Relaxed surfaces of HfZr2N (Cmc21)

Miller indices refer to the conventional cell with roughly a = 3.2 Å, b = 17.0 Å, c = 5.2 Å. A slab's termination, or an adsorbate's site, needn't be the most stable one. Unless it was free, the lattice is the bulk crystal's, which may come from another functional.

A (010) slab (4 Hf, 4 N and 8 Zr atoms), relaxed in r2SCAN:
16
Lattice="3.2365 0 0 0 5.2035 0 0 0 30.032" pbc="T T F"
Zr 0 0.069 7.546
Hf 1.618 2.6 8.491
N 0 1.377 9.314
Zr 1.618 0.081 10.308
Zr 0 2.689 11.234
N 1.618 3.986 12.2
Hf 0 5.203 13.071
Zr 1.618 2.599 14.023
Zr 1.618 5.2 16.009
Hf 0 2.601 16.961
N 1.618 1.384 17.832
Zr 0 0.087 18.798
Zr 1.618 2.683 19.724
N 0 3.979 20.718
Hf 1.618 5.201 21.541
Zr 0 2.671 22.486

A (061) slab (20 Hf, 20 N and 40 Zr atoms), relaxed in r2SCAN with the first 20 atoms held:
80
Lattice="6.4729 0 0 -1.6182 17.7772 0 0 0 27.4479" pbc="T T F"
N 0 13.493 12.479
N 3.236 13.493 12.479
Zr 0 11.396 13.419
Zr 3.236 11.396 13.419
Hf 1.618 5.421 13.507
Hf 4.855 5.421 13.507
Zr 1.618 17.399 13.504
Zr 4.855 17.399 13.504
N 0 3.943 13.693
N 3.236 3.943 13.693
Hf 1.618 14.138 13.822
Hf 4.855 14.138 13.822
Zr 1.618 2.353 13.929
Zr 4.855 2.353 13.929
Zr 0 8.165 13.912
Zr 3.236 8.165 13.912
N 1.618 0.285 14.969
N 4.855 0.285 14.969
Zr 0 15.966 15.908
Zr 3.236 15.966 15.908
Zr 0.001 2.117 8.509
N -0.001 4.116 8.525
Zr 1.624 8.253 8.647
Zr 4.848 8.254 8.645
N 1.619 12.655 8.609
N 4.854 12.652 8.612
Hf -0.001 14.044 8.606
Hf 3.237 14.043 8.604
Zr 3.236 2.257 8.713
Zr -0.001 11.003 8.945
Zr 3.237 11 8.948
Zr 4.855 16.746 8.985
Zr 1.618 16.823 8.966
Hf 1.67 5.112 9.059
Hf 4.802 5.112 9.059
N 0 8.957 9.955
N 3.236 8.96 9.967
Hf 1.618 0.844 10.992
Hf 4.855 0.845 10.992
Zr -0.001 6.916 11.001
Zr 3.237 6.936 11.033
Zr 1.617 12.811 11.026
Zr 4.855 12.814 11.025
N 1.619 17.128 11.218
N 4.854 17.12 11.22
Hf 1.614 9.631 11.324
Hf 4.858 9.633 11.321
Zr 0 3.609 11.369
Zr 3.236 3.604 11.429
Zr 0.003 15.542 11.434
Zr 3.233 15.541 11.432
Zr -0.001 4.161 15.976
Zr 3.238 4.162 15.977
Hf 1.618 9.97 16.034
Hf 4.855 9.97 16.047
N -0.012 8.496 16.207
N 3.248 8.497 16.206
Hf -0.001 0.918 16.331
Hf 3.237 0.917 16.335
Zr -0.004 12.761 16.348
Zr 3.24 12.76 16.348
Zr 1.618 6.875 16.386
Zr 4.854 6.869 16.401
N 1.618 4.824 17.432
N 4.855 4.825 17.455
Zr 1.618 2.746 18.373
Zr 4.854 2.745 18.367
Hf 1.618 14.57 18.402
Hf 4.855 14.573 18.375
Zr 0.052 8.564 18.484
Zr 3.184 8.565 18.485
Hf 0.014 5.422 18.731
Hf 3.222 5.423 18.731
Zr 1.618 11.56 18.711
Zr 4.855 11.611 18.813
N 0.022 13.08 18.77
N 3.215 13.081 18.77
Zr -0.004 17.306 18.774
Zr 3.241 17.306 18.777
N 4.855 9.581 19.013

A (041) slab (8 Hf, 8 N and 16 Zr atoms), relaxed in r2SCAN with the first 14 atoms held:
32
Lattice="3.2365 0 0 -1.6182 13.4405 0 0 0 27.8797" pbc="T T F"
Zr 1.618 7.099 11.717
N 0 8.706 11.778
Hf 1.618 10.192 11.869
N 1.618 4.874 12.355
Zr 0 12.814 12.776
Zr 1.618 2.64 12.89
Hf 0 5.26 13.794
Zr 0 8.523 14.086
Zr 1.618 11.128 15.009
N 0 12.735 15.071
Hf 0 0.781 15.162
N 1.618 8.903 15.648
Zr 1.618 3.403 16.069
Zr 1.618 6.67 16.183
Zr 0 0.387 7.709
Zr 1.618 3.076 8.423
N 0 4.772 8.402
Hf 1.618 6.139 8.666
N 1.618 0.919 9.074
Zr 0 8.805 9.51
Zr 0 12.132 9.714
Hf 0 1.286 10.528
Zr 0 4.475 10.804
Hf 0 9.279 17.095
Zr 0 12.59 17.36
Zr 0 1.765 18.39
Hf 0 4.821 18.37
N 1.618 3.361 18.457
N 1.618 12.927 18.906
Zr 1.618 7.479 19.232
Zr 1.618 10.693 19.431
Hf 0 13.152 20.274

A (021) slab (6 Hf, 6 N and 12 Zr atoms), relaxed in r2SCAN with the first 8 atoms held:
24
Lattice="3.2365 0 0 -1.6182 9.9709 0 0 0 26.9629" pbc="T T F"
Zr 0 4.644 11.939
Zr 0 9.127 12.119
Zr 1.618 2.202 13.306
N 1.618 4.487 13.539
Zr 1.618 6.798 13.671
N 0 8.294 14.26
Hf 1.618 9.667 14.837
Hf 0 4.375 15.024
Zr 0 1.862 7.608
Zr 0 6.1 7.815
Zr 0 9.407 8.785
N 1.618 1.716 9.076
Zr 1.618 3.98 9.292
N 0 5.521 9.875
Hf 1.618 6.954 10.35
Hf 0 1.581 10.585
Zr 0 7.423 16.398
Zr 1.618 1.859 16.643
Zr 1.618 4.873 17.626
N 1.618 7.183 18.01
Zr 1.618 9.509 18.36
N 1.618 1.068 18.943
Hf 0 2.468 19.162
Hf 0 6.829 19.328
